Relaxed structures from a DFT study of these cases:
- (1-ethyl-1,4-cyclohexadiene)(ethylbenzene)ruthenium adsorbed on bare Mo(110)
- the reaction Ru(PhEt)(Et-chd) → C16H21Ru* + H* (by C-H scission; Ru(PhEt)(Et-chd) = (1-ethyl-1,4-cyclohexadiene)(ethylbenzene)ruthenium) on bare Mo(110)

They can include metastable forms and reference structures, such as a clean host or a free molecule. Learned potentials proposed many of the starting structures, and made any amorphous part.

A slab (C16H22Mo64Ru), relaxed in r2SCAN+rVV10 with the first 32 atoms held:
103
Lattice="10.8912 0 0 -3.6304 10.2683 0 0 0 30" pbc="T T F"
Mo 0.908 1.284 6
Mo 3.63 1.284 6
Mo 6.353 1.284 6
Mo 9.076 1.284 6
Mo 0 3.851 6
Mo 2.723 3.851 6
Mo 5.446 3.851 6
Mo 8.168 3.851 6
Mo -0.908 6.418 6
Mo 1.815 6.418 6
Mo 4.538 6.418 6
Mo 7.261 6.418 6
Mo -1.815 8.985 6
Mo 0.908 8.985 6
Mo 3.63 8.985 6
Mo 6.353 8.985 6
Mo 0 0 8.223
Mo 2.723 0 8.223
Mo 5.446 0 8.223
Mo 8.168 0 8.223
Mo -0.908 2.567 8.223
Mo 1.815 2.567 8.223
Mo 4.538 2.567 8.223
Mo 7.261 2.567 8.223
Mo -1.815 5.134 8.223
Mo 0.908 5.134 8.223
Mo 3.63 5.134 8.223
Mo 6.353 5.134 8.223
Mo -2.723 7.701 8.223
Mo 0 7.701 8.223
Mo 2.723 7.701 8.223
Mo 5.446 7.701 8.223
Mo 0.899 1.279 10.441
Mo 6.356 1.281 10.444
Mo 8.165 3.851 10.446
Mo 4.54 6.428 10.443
Mo 7.258 6.417 10.448
Mo -1.816 8.987 10.447
Mo 0.91 8.983 10.445
Mo 3.621 1.291 10.453
Mo 9.072 1.287 10.466
Mo 0.004 3.84 10.456
Mo 2.715 3.855 10.456
Mo 5.433 3.858 10.461
Mo -0.897 6.413 10.454
Mo 1.828 6.413 10.457
Mo 3.629 8.985 10.462
Mo 6.355 8.985 10.465
Mo 5.441 0.017 12.584
Mo 8.166 0.008 12.595
Mo 4.603 2.523 12.598
Mo 1.813 2.593 12.65
Mo 7.252 2.574 12.599
Mo 9.97 2.571 12.587
Mo 6.355 5.143 12.574
Mo 9.049 5.147 12.573
Mo -0.024 7.728 12.579
Mo 2.717 7.703 12.586
Mo 5.459 7.704 12.578
Mo 8.16 7.705 12.596
Mo -3.625 10.258 12.578
Mo -0.905 10.25 12.565
Mo 3.62 5.117 12.672
Mo 0.833 5.168 12.689
C 3.357 3.407 14.477
H 4.248 2.792 14.75
C 0.867 3.56 14.808
H 2.852 7.677 14.759
C 2.076 2.751 14.885
C 3.484 4.823 14.949
C 0.981 5.011 14.993
H 2.024 1.687 15.086
H -0.086 3.099 15.07
C 2.292 5.61 15.191
H 4.444 5.202 15.282
H 0.114 5.539 15.369
H 0.379 7.724 15.374
C 2.438 7.054 15.594
C 1.188 7.738 16.114
H 3.247 7.119 16.33
H 1.399 8.787 16.324
Ru 2.292 3.954 16.684
H 3.397 0.811 16.882
H 4.869 1.772 16.977
H 0.824 7.263 17.027
C 4.009 1.419 17.559
H 1.263 1.638 17.911
C 3.213 2.593 18.058
C 1.801 2.535 18.207
H 3.638 5.841 18.289
C 3.138 4.884 18.409
H 1.477 9.985 18.366
H 4.966 3.748 18.529
C 1.729 4.821 18.549
H 1.132 5.727 18.539
C 4.506 0.556 18.721
C 3.926 3.673 18.854
H 0.066 3.531 19.011
C 1.15 3.547 19.128
H 3.666 0.156 19.292
H 5.125 1.142 19.404
H 3.93 3.507 19.945
H 1.372 3.398 20.198

A slab (C16H22Mo64Ru), relaxed in r2SCAN+rVV10 with the first 32 atoms held:
103
Lattice="10.8912 0 0 -3.6304 10.2683 0 0 0 30" pbc="T T F"
Mo 0.908 1.284 6
Mo 3.63 1.284 6
Mo 6.353 1.284 6
Mo 9.076 1.284 6
Mo 0 3.851 6
Mo 2.723 3.851 6
Mo 5.446 3.851 6
Mo 8.168 3.851 6
Mo -0.908 6.418 6
Mo 1.815 6.418 6
Mo 4.538 6.418 6
Mo 7.261 6.418 6
Mo -1.815 8.985 6
Mo 0.908 8.985 6
Mo 3.63 8.985 6
Mo 6.353 8.985 6
Mo 0 0 8.223
Mo 2.723 0 8.223
Mo 5.446 0 8.223
Mo 8.168 0 8.223
Mo -0.908 2.567 8.223
Mo 1.815 2.567 8.223
Mo 4.538 2.567 8.223
Mo 7.261 2.567 8.223
Mo -1.815 5.134 8.223
Mo 0.908 5.134 8.223
Mo 3.63 5.134 8.223
Mo 6.353 5.134 8.223
Mo -2.723 7.701 8.223
Mo 0 7.701 8.223
Mo 2.723 7.701 8.223
Mo 5.446 7.701 8.223
Mo 3.627 1.274 10.429
Mo 0.003 3.852 10.434
Mo 2.726 3.851 10.442
Mo 4.535 6.428 10.444
Mo 7.263 6.434 10.435
Mo -1.811 8.981 10.448
Mo 3.632 8.979 10.437
Mo 0.886 1.304 10.45
Mo 6.37 1.271 10.477
Mo 9.057 1.302 10.51
Mo 5.461 3.838 10.453
Mo 8.198 3.835 10.485
Mo -0.897 6.411 10.459
Mo 1.815 6.415 10.452
Mo 0.919 8.974 10.454
Mo 6.333 8.994 10.455
Mo 1.84 2.57 12.529
Mo -0.883 10.247 12.541
Mo -3.623 10.256 12.543
Mo 4.535 2.576 12.582
Mo -1.754 5.106 12.577
Mo 0.905 5.129 12.587
Mo 3.607 5.148 12.571
Mo 6.326 5.136 12.572
Mo -2.71 7.675 12.554
Mo -0.012 7.697 12.59
Mo 2.734 7.684 12.593
Mo 5.423 7.71 12.567
Mo 1.852 10.228 12.575
Mo 4.537 10.266 12.696
Mo 7.214 2.587 12.796
Mo 9.976 2.575 12.822
H 0.522 2.324 14.412
H -3.174 9.848 14.422
C 6.624 3.913 14.513
C 5.814 2.689 14.573
H 4.699 2.919 14.614
H 5.995 4.861 14.584
H 1.766 10.107 14.758
C -0.148 1.706 15.09
C 0.093 0.222 15.268
Ru 8.597 1.822 15.31
H 8.502 4.749 15.263
C 7.825 3.901 15.365
H 5.56 9.113 15.459
H 3.471 1.197 15.598
C 6.255 1.68 15.563
H -0.137 4.359 15.583
C 5.487 0.396 15.714
C 6.01 10.046 15.779
H 0.91 0.025 15.983
H 2.086 3.405 16.153
C 4.079 0.588 16.273
C -0.476 2.384 16.314
H 2.426 9.975 16.345
H -0.049 9.89 16.385
C -0.016 3.799 16.519
C 6.913 2.145 16.734
C 7.727 3.287 16.656
C 9.249 0.443 16.937
C 1.457 3.838 16.935
H 1.785 4.867 17.09
H 4.108 1.081 17.249
H -0.623 4.303 17.278
H 8.448 0.046 17.547
C 10.211 1.467 17.51
H 8.28 3.635 17.517
H 6.865 1.57 17.652
H 0.249 1.022 17.906
H 1.629 3.281 17.86
H 9.749 2.022 18.33

A slab (C16H22Mo64Ru), relaxed in r2SCAN+rVV10 with the first 32 atoms held:
103
Lattice="10.8912 0 0 -3.6304 10.2683 0 0 0 30" pbc="T T F"
Mo 0.908 1.284 6
Mo 3.63 1.284 6
Mo 6.353 1.284 6
Mo 9.076 1.284 6
Mo 0 3.851 6
Mo 2.723 3.851 6
Mo 5.446 3.851 6
Mo 8.168 3.851 6
Mo -0.908 6.418 6
Mo 1.815 6.418 6
Mo 4.538 6.418 6
Mo 7.261 6.418 6
Mo -1.815 8.985 6
Mo 0.908 8.985 6
Mo 3.63 8.985 6
Mo 6.353 8.985 6
Mo 0 0 8.223
Mo 2.723 0 8.223
Mo 5.446 0 8.223
Mo 8.168 0 8.223
Mo -0.908 2.567 8.223
Mo 1.815 2.567 8.223
Mo 4.538 2.567 8.223
Mo 7.261 2.567 8.223
Mo -1.815 5.134 8.223
Mo 0.908 5.134 8.223
Mo 3.63 5.134 8.223
Mo 6.353 5.134 8.223
Mo -2.723 7.701 8.223
Mo 0 7.701 8.223
Mo 2.723 7.701 8.223
Mo 5.446 7.701 8.223
Mo 6.356 1.291 10.441
Mo 9.073 1.283 10.448
Mo -0.001 3.853 10.447
Mo 2.721 3.853 10.444
Mo -0.917 6.414 10.443
Mo 4.541 6.417 10.443
Mo 6.355 8.983 10.445
Mo 0.915 1.274 10.452
Mo 3.642 1.285 10.452
Mo 8.169 3.848 10.464
Mo 5.443 3.853 10.465
Mo 1.803 6.427 10.46
Mo 7.26 6.419 10.461
Mo -1.804 8.974 10.462
Mo 0.898 8.988 10.46
Mo 3.618 8.992 10.457
Mo 8.181 0.001 12.569
Mo 10.863 0.012 12.571
Mo 1.8 2.589 12.575
Mo 4.533 2.585 12.575
Mo 7.269 2.566 12.581
Mo 9.979 2.571 12.597
Mo 0.9 5.121 12.574
Mo 3.619 5.14 12.596
Mo 6.346 5.136 12.593
Mo 9.079 5.116 12.576
Mo 2.779 7.647 12.6
Mo 5.425 7.7 12.585
Mo 8.164 7.705 12.589
Mo 2.671 0.06 12.687
Mo 0.013 7.707 12.676
Mo 1.788 10.267 12.659
C 1.524 8.497 14.478
H 8.126 7.598 14.725
H 2.402 7.868 14.757
C 4.166 0.483 14.933
C 1.717 9.916 14.886
C 0.237 7.904 14.985
C -0.809 10.165 14.99
H 6.322 0.047 15.146
H 4.269 1.538 15.172
C -0.933 8.73 15.187
H 2.026 0.537 15.35
H 0.207 6.86 15.279
C -2.235 8.089 15.584
H 7.327 9.809 15.597
H -1.999 7.23 16.219
C 7.651 9.001 16.261
H 6.758 8.436 16.532
Ru 0.581 9.313 16.705
H -2.813 9.44 17.165
H 3.17 2.069 17.518
H 1.757 1.093 17.899
H 5.474 1.227 17.938
H 2.155 7.371 17.948
C 5.03 0.282 18.243
C 1.574 8.243 18.236
C 2.744 1.394 18.268
H -0.335 7.187 18.31
C 3.627 0.188 18.421
C 0.169 8.141 18.43
H 3.288 9.531 18.46
C 2.265 9.453 18.831
H -1.58 9.182 19.156
C -0.491 9.256 19.214
H 1.933 3.01 19.479
C 2.578 2.138 19.596
H 2.311 9.454 19.934
H 3.546 2.476 19.972
H -0.221 9.286 20.284
H 2.133 1.49 20.353

A slab (C16H22Mo64Ru), relaxed in r2SCAN+rVV10 with the first 32 atoms held:
103
Lattice="10.8912 0 0 -3.6304 10.2683 0 0 0 30" pbc="T T F"
Mo 0.908 1.284 6
Mo 3.63 1.284 6
Mo 6.353 1.284 6
Mo 9.076 1.284 6
Mo 0 3.851 6
Mo 2.723 3.851 6
Mo 5.446 3.851 6
Mo 8.168 3.851 6
Mo -0.908 6.418 6
Mo 1.815 6.418 6
Mo 4.538 6.418 6
Mo 7.261 6.418 6
Mo -1.815 8.985 6
Mo 0.908 8.985 6
Mo 3.63 8.985 6
Mo 6.353 8.985 6
Mo 0 0 8.223
Mo 2.723 0 8.223
Mo 5.446 0 8.223
Mo 8.168 0 8.223
Mo -0.908 2.567 8.223
Mo 1.815 2.567 8.223
Mo 4.538 2.567 8.223
Mo 7.261 2.567 8.223
Mo -1.815 5.134 8.223
Mo 0.908 5.134 8.223
Mo 3.63 5.134 8.223
Mo 6.353 5.134 8.223
Mo -2.723 7.701 8.223
Mo 0 7.701 8.223
Mo 2.723 7.701 8.223
Mo 5.446 7.701 8.223
Mo 3.62 1.272 10.427
Mo 7.253 6.424 10.44
Mo -1.815 8.978 10.449
Mo 0.908 8.988 10.442
Mo 3.634 8.987 10.44
Mo 6.371 9.01 10.408
Mo 0.916 1.28 10.452
Mo 6.338 1.303 10.459
Mo 9.065 1.301 10.451
Mo 2.733 3.828 10.462
Mo -0.005 3.851 10.464
Mo 5.451 3.851 10.516
Mo 8.14 3.877 10.477
Mo -0.906 6.413 10.455
Mo 1.836 6.395 10.467
Mo 4.567 6.405 10.455
Mo 2.685 7.708 12.543
Mo 4.554 10.246 12.51
Mo 5.421 0.007 12.566
Mo 10.886 0.003 12.569
Mo 1.826 2.519 12.568
Mo 4.478 2.48 12.647
Mo 9.982 2.563 12.558
Mo 0.93 5.122 12.617
Mo 9.04 5.172 12.579
Mo -2.696 7.695 12.582
Mo -0.009 7.709 12.575
Mo 5.512 7.713 12.554
Mo -0.923 10.254 12.586
Mo 7.243 2.571 12.742
Mo 3.598 5.074 12.782
Mo 6.359 5.178 12.804
H 8.22 1.921 14.384
C 3.638 6.609 14.433
C 5.125 6.648 14.498
H 6.469 0.01 14.562
H 0.824 5.992 14.558
H 3.133 7.601 14.598
H 5.523 7.696 14.648
Ru 5.593 3.407 14.917
C 2.926 5.445 14.921
C 7.262 2.011 15.036
H 8.828 4.277 15.253
C 1.483 5.529 15.348
C 6.531 0.726 15.405
C 5.801 5.734 15.416
H 1.109 4.519 15.532
H 4.265 0.795 15.563
C 3.732 4.495 15.684
C 5.196 1.286 15.817
H 6.782 6.042 15.762
C 7.385 2.95 16.114
H 7.025 0.152 16.207
H 3.146 3.766 16.235
C 8.534 3.902 16.244
C 4.993 4.91 16.245
H -0.757 2.433 16.274
H 1.537 7.449 16.367
C 1.25 6.415 16.574
C 5.289 2.233 16.83
H 8.229 4.772 16.838
C 9.729 3.22 16.916
H 0.195 6.413 16.858
H -0.366 3.939 17.117
H 5.258 4.72 17.277
H 4.406 2.548 17.373
C 6.663 2.529 17.38
H 1.841 6.057 17.42
H 7.124 1.673 17.899
H 9.444 2.767 17.869
H 6.64 3.356 18.094

A slab (C16H22Mo64Ru), relaxed in r2SCAN+rVV10 with the first 32 atoms held:
103
Lattice="10.8912 0 0 -3.6304 10.2683 0 0 0 30" pbc="T T F"
Mo 0.908 1.284 6
Mo 3.63 1.284 6
Mo 6.353 1.284 6
Mo 9.076 1.284 6
Mo 0 3.851 6
Mo 2.723 3.851 6
Mo 5.446 3.851 6
Mo 8.168 3.851 6
Mo -0.908 6.418 6
Mo 1.815 6.418 6
Mo 4.538 6.418 6
Mo 7.261 6.418 6
Mo -1.815 8.985 6
Mo 0.908 8.985 6
Mo 3.63 8.985 6
Mo 6.353 8.985 6
Mo 0 0 8.223
Mo 2.723 0 8.223
Mo 5.446 0 8.223
Mo 8.168 0 8.223
Mo -0.908 2.567 8.223
Mo 1.815 2.567 8.223
Mo 4.538 2.567 8.223
Mo 7.261 2.567 8.223
Mo -1.815 5.134 8.223
Mo 0.908 5.134 8.223
Mo 3.63 5.134 8.223
Mo 6.353 5.134 8.223
Mo -2.723 7.701 8.223
Mo 0 7.701 8.223
Mo 2.723 7.701 8.223
Mo 5.446 7.701 8.223
Mo 0.914 1.285 10.449
Mo 8.165 3.855 10.434
Mo 4.539 6.41 10.445
Mo 0.902 8.985 10.436
Mo 3.631 1.279 10.46
Mo 6.362 1.273 10.454
Mo 9.082 1.278 10.452
Mo 5.448 3.845 10.459
Mo -0.005 3.851 10.457
Mo 2.723 3.852 10.466
Mo -0.916 6.425 10.451
Mo 1.818 6.421 10.458
Mo 7.255 6.424 10.452
Mo -1.827 8.999 10.458
Mo 3.636 8.973 10.451
Mo 6.348 8.988 10.46
Mo 2.745 0.001 12.583
Mo -0.915 2.618 12.551
Mo 1.83 2.588 12.582
Mo 4.531 2.568 12.602
Mo 7.257 2.584 12.581
Mo 0.911 5.127 12.597
Mo 3.625 5.123 12.588
Mo 6.355 5.09 12.563
Mo 9.065 5.13 12.579
Mo -2.711 7.693 12.626
Mo 0.009 7.685 12.57
Mo 2.689 7.689 12.557
Mo 1.815 10.265 12.571
Mo -0.012 0.037 12.676
Mo 5.465 7.698 12.662
Mo 4.523 10.265 12.651
C 9.312 0.037 14.719
C 4.969 9.004 14.741
H -0.835 9.683 14.737
C 7.23 7.853 14.916
C 10.745 0.061 15.028
H 8.766 0.92 15.042
C 5.773 7.805 14.997
C -2.955 9.134 14.977
H 3.943 8.982 15.091
H 5.283 6.87 15.242
H 7.763 6.941 15.168
H 0.313 0.997 15.32
H -0.79 7.246 15.311
C -1.538 9.283 15.506
C -0.902 8.027 16.073
H -1.563 10.063 16.272
H 0.094 8.255 16.456
Ru 6.325 9.062 16.687
H -1.507 7.623 16.889
H 5.573 5.891 17.35
H 7.311 5.962 17.613
H 4.119 7.844 17.904
H 9.744 1.194 18.124
C 6.341 6.196 18.068
C 5.015 8.374 18.22
C 9.758 0.129 18.336
C 6.244 7.673 18.323
H -2.593 10.229 18.329
C 7.356 9.7 18.445
H 3.994 10.234 18.602
C 4.903 9.717 18.914
H -2.614 7.833 19.021
C 7.325 8.357 19.141
H 6.262 4.317 19.161
C 6.183 5.388 19.358
H 5.211 5.58 19.816
H 4.891 9.661 20.016
H 6.953 5.654 20.084
H 7.113 8.408 20.222

A slab (C16H22Mo64Ru), relaxed in r2SCAN+rVV10 with the first 32 atoms held:
103
Lattice="10.8912 0 0 -3.6304 10.2683 0 0 0 30" pbc="T T F"
Mo 0.908 1.284 6
Mo 3.63 1.284 6
Mo 6.353 1.284 6
Mo 9.076 1.284 6
Mo 0 3.851 6
Mo 2.723 3.851 6
Mo 5.446 3.851 6
Mo 8.168 3.851 6
Mo -0.908 6.418 6
Mo 1.815 6.418 6
Mo 4.538 6.418 6
Mo 7.261 6.418 6
Mo -1.815 8.985 6
Mo 0.908 8.985 6
Mo 3.63 8.985 6
Mo 6.353 8.985 6
Mo 0 0 8.223
Mo 2.723 0 8.223
Mo 5.446 0 8.223
Mo 8.168 0 8.223
Mo -0.908 2.567 8.223
Mo 1.815 2.567 8.223
Mo 4.538 2.567 8.223
Mo 7.261 2.567 8.223
Mo -1.815 5.134 8.223
Mo 0.908 5.134 8.223
Mo 3.63 5.134 8.223
Mo 6.353 5.134 8.223
Mo -2.723 7.701 8.223
Mo 0 7.701 8.223
Mo 2.723 7.701 8.223
Mo 5.446 7.701 8.223
Mo 2.728 3.847 10.45
Mo 5.449 3.845 10.447
Mo -0.912 6.417 10.439
Mo 1.83 6.433 10.434
Mo 4.527 6.386 10.423
Mo 7.266 6.413 10.447
Mo 0.911 8.991 10.448
Mo 6.356 8.973 10.447
Mo 0.894 1.31 10.496
Mo 3.614 1.295 10.48
Mo 6.36 1.282 10.458
Mo 9.09 1.264 10.483
Mo 0.006 3.842 10.452
Mo 8.182 3.848 10.452
Mo -1.822 8.997 10.452
Mo 3.643 8.982 10.463
Mo 0.95 5.142 12.537
Mo 2.752 0.007 12.605
Mo 8.19 0.048 12.65
Mo 4.515 2.59 12.584
Mo 7.25 2.586 12.583
Mo 3.651 5.11 12.56
Mo 6.364 5.149 12.569
Mo 9.065 5.137 12.632
Mo -2.613 7.658 12.619
Mo 0.022 7.726 12.555
Mo 2.724 7.725 12.574
Mo 5.415 7.67 12.572
Mo 1.855 10.263 12.584
Mo -0.91 2.632 12.72
Mo 7.279 10.138 12.67
Mo 1.792 2.51 12.75
H 1.281 5.314 14.409
C 6.024 9.025 14.35
C 7.494 8.865 14.505
C -0.842 4.3 14.586
H 7.766 7.754 14.568
H 5.441 8.061 14.582
H 7.568 2.972 14.741
H -1.476 5.234 14.708
H 8.061 0.203 14.916
H -0.697 9.489 14.923
Ru -0.103 1.501 14.966
C 0.603 4.61 14.993
C 5.503 10.226 15.046
H 2.389 3.272 15.167
C 1.304 3.304 15.303
C 9.572 3.223 15.539
C -2.745 9.629 15.584
C 8.074 3.109 15.721
H 7.537 5.222 15.785
H -1.271 7.251 15.831
H 0.578 5.242 15.897
C -1.283 9.425 15.86
H 7.828 2.209 16.29
C 9.645 0.272 16.352
C 7.422 4.318 16.39
C 0.765 2.693 16.477
H 6.351 4.149 16.519
C -0.974 8.067 16.495
H -0.916 10.234 16.498
C -3.538 10.191 16.604
H 0.098 7.968 16.68
C -0.56 3.275 16.892
H 9.023 0.706 17.123
H 1.419 2.197 17.188
H -0.499 4.292 17.326
H 7.861 4.507 17.373
H -1.505 7.947 17.443
H 0.548 0.195 17.55
H 9.835 2.648 17.635

A slab (C16H22Mo64Ru), relaxed in r2SCAN+rVV10 with the first 32 atoms held:
103
Lattice="10.8912 0 0 -3.6304 10.2683 0 0 0 30" pbc="T T F"
Mo 0.908 1.284 6
Mo 3.63 1.284 6
Mo 6.353 1.284 6
Mo 9.076 1.284 6
Mo 0 3.851 6
Mo 2.723 3.851 6
Mo 5.446 3.851 6
Mo 8.168 3.851 6
Mo -0.908 6.418 6
Mo 1.815 6.418 6
Mo 4.538 6.418 6
Mo 7.261 6.418 6
Mo -1.815 8.985 6
Mo 0.908 8.985 6
Mo 3.63 8.985 6
Mo 6.353 8.985 6
Mo 0 0 8.223
Mo 2.723 0 8.223
Mo 5.446 0 8.223
Mo 8.168 0 8.223
Mo -0.908 2.567 8.223
Mo 1.815 2.567 8.223
Mo 4.538 2.567 8.223
Mo 7.261 2.567 8.223
Mo -1.815 5.134 8.223
Mo 0.908 5.134 8.223
Mo 3.63 5.134 8.223
Mo 6.353 5.134 8.223
Mo -2.723 7.701 8.223
Mo 0 7.701 8.223
Mo 2.723 7.701 8.223
Mo 5.446 7.701 8.223
Mo 3.626 1.275 10.447
Mo 6.353 1.266 10.447
Mo 0.008 3.863 10.428
Mo 7.266 6.431 10.445
Mo 3.621 8.975 10.43
Mo 0.897 1.296 10.462
Mo 9.08 1.278 10.473
Mo 2.729 3.841 10.451
Mo 5.453 3.846 10.452
Mo 8.179 3.857 10.47
Mo -0.902 6.419 10.457
Mo 1.816 6.421 10.462
Mo 4.542 6.421 10.455
Mo -1.822 8.994 10.457
Mo 0.907 8.976 10.454
Mo 6.349 8.995 10.456
Mo 8.163 7.689 12.548
Mo 2.716 0.001 12.555
Mo 1.846 2.593 12.592
Mo 4.557 2.603 12.599
Mo -1.783 5.109 12.602
Mo 0.909 5.142 12.568
Mo 3.65 5.137 12.623
Mo 6.342 5.138 12.642
Mo -0.012 7.698 12.592
Mo 2.701 7.698 12.599
Mo 5.446 7.695 12.604
Mo 1.834 10.221 12.583
Mo 4.525 10.25 12.633
Mo 7.245 2.531 12.659
Mo -0.838 2.588 12.667
Mo -3.628 10.261 12.71
H 3.982 6.796 13.721
C 6.901 3.949 14.356
Ru 9.239 1.41 14.58
C 6.046 2.791 14.585
H 4.931 2.994 14.6
H -2.921 10.018 14.582
H 2.27 10.071 14.782
H 1.256 2.076 14.947
H 8.852 4.769 14.914
H 5.735 8.409 14.886
C 8.174 3.903 15
C 6.997 10.152 15.186
H 4.549 0.813 15.318
C 6.449 1.732 15.49
C 5.572 0.526 15.58
H 7.271 8.064 15.635
C 6.452 8.802 15.634
C 1.022 1.938 16.015
C 8.504 2.966 16.011
C -0.131 0.959 16.129
C 7.607 1.875 16.246
H 2.589 0.486 16.398
H 0.723 2.926 16.38
H 3.116 2.174 16.488
C 2.299 1.488 16.726
H 9.29 3.201 16.716
H 1.27 9.166 16.813
C 1.965 10.005 16.879
H 7.812 1.169 17.039
C 5.773 8.8 16.959
H 2.958 9.599 17.082
H 5.195 7.914 17.204
C 10.312 0.756 17.564
H 5.298 0.365 17.721
H 2.191 1.471 17.812
C 5.862 9.806 17.822
H 9.792 1.649 17.939
H 0.315 0.694 18.2
H 5.358 9.742 18.783

A slab (C16H22Mo64Ru), relaxed in r2SCAN+rVV10 with the first 32 atoms held:
103
Lattice="10.8912 0 0 -3.6304 10.2683 0 0 0 30" pbc="T T F"
Mo 0.908 1.284 6
Mo 3.63 1.284 6
Mo 6.353 1.284 6
Mo 9.076 1.284 6
Mo 0 3.851 6
Mo 2.723 3.851 6
Mo 5.446 3.851 6
Mo 8.168 3.851 6
Mo -0.908 6.418 6
Mo 1.815 6.418 6
Mo 4.538 6.418 6
Mo 7.261 6.418 6
Mo -1.815 8.985 6
Mo 0.908 8.985 6
Mo 3.63 8.985 6
Mo 6.353 8.985 6
Mo 0 0 8.223
Mo 2.723 0 8.223
Mo 5.446 0 8.223
Mo 8.168 0 8.223
Mo -0.908 2.567 8.223
Mo 1.815 2.567 8.223
Mo 4.538 2.567 8.223
Mo 7.261 2.567 8.223
Mo -1.815 5.134 8.223
Mo 0.908 5.134 8.223
Mo 3.63 5.134 8.223
Mo 6.353 5.134 8.223
Mo -2.723 7.701 8.223
Mo 0 7.701 8.223
Mo 2.723 7.701 8.223
Mo 5.446 7.701 8.223
Mo 3.626 1.268 10.449
Mo 5.427 3.854 10.433
Mo -0.903 6.408 10.444
Mo 7.26 6.431 10.435
Mo -1.83 8.966 10.432
Mo 0.896 8.988 10.444
Mo 3.629 8.985 10.441
Mo 0.915 1.279 10.47
Mo 6.334 1.302 10.483
Mo 9.072 1.283 10.452
Mo 2.736 3.829 10.474
Mo 0.003 3.852 10.451
Mo 8.162 3.854 10.461
Mo 1.824 6.409 10.458
Mo 4.548 6.42 10.452
Mo 6.34 8.997 10.451
Mo -2.72 7.699 12.521
Mo 5.482 0.043 12.624
Mo 8.165 0.019 12.593
Mo 10.868 0.003 12.583
Mo 1.81 2.538 12.604
Mo 7.31 2.557 12.618
Mo 9.981 2.566 12.586
Mo -1.808 5.135 12.585
Mo 0.882 5.142 12.585
Mo 6.37 5.138 12.621
Mo 0.014 7.747 12.604
Mo 5.436 7.708 12.606
Mo 2.707 7.756 12.564
Mo -0.941 10.236 12.64
Mo 3.569 5.186 12.677
Mo 4.536 2.595 12.783
Ru 3.759 0.858 14.633
C 6.041 3.592 14.585
C 5.394 5.977 14.607
H 0.241 8.066 14.709
C 6.434 4.985 14.782
H 6.813 2.871 14.905
C 4.645 3.166 14.933
H 1.133 5.508 14.937
C 4.015 5.586 14.913
H 5.649 7.01 14.899
H 2.529 8.603 14.938
C 3.664 4.245 15.108
H -2.221 8.653 15.135
C -0.085 9.011 15.208
H 1.929 3.022 15.345
H 7.365 5.223 15.285
H 3.346 6.355 15.278
H 7.118 0.57 15.51
H 4.631 2.407 15.753
C 2.37 3.918 15.806
C -1.46 9.002 15.84
C 1.331 5.02 15.908
C 2.364 9.049 15.938
H 1.026 0.682 15.957
C 0.977 9.627 15.971
H 4.47 9.51 16.125
C 1.962 0.185 16.187
C 3.504 10.011 16.227
H 0.382 4.618 16.261
H 1.64 5.819 16.586
H 2.403 8.21 16.654
H -1.505 8.36 16.737
H 2.64 3.619 16.827
C 2.944 0.782 16.924
H 7.078 0.157 17.236
H 2.81 1.77 17.339
C 0.526 10.238 17.287
H 4.94 0.609 17.699
H 0.305 9.468 18.051
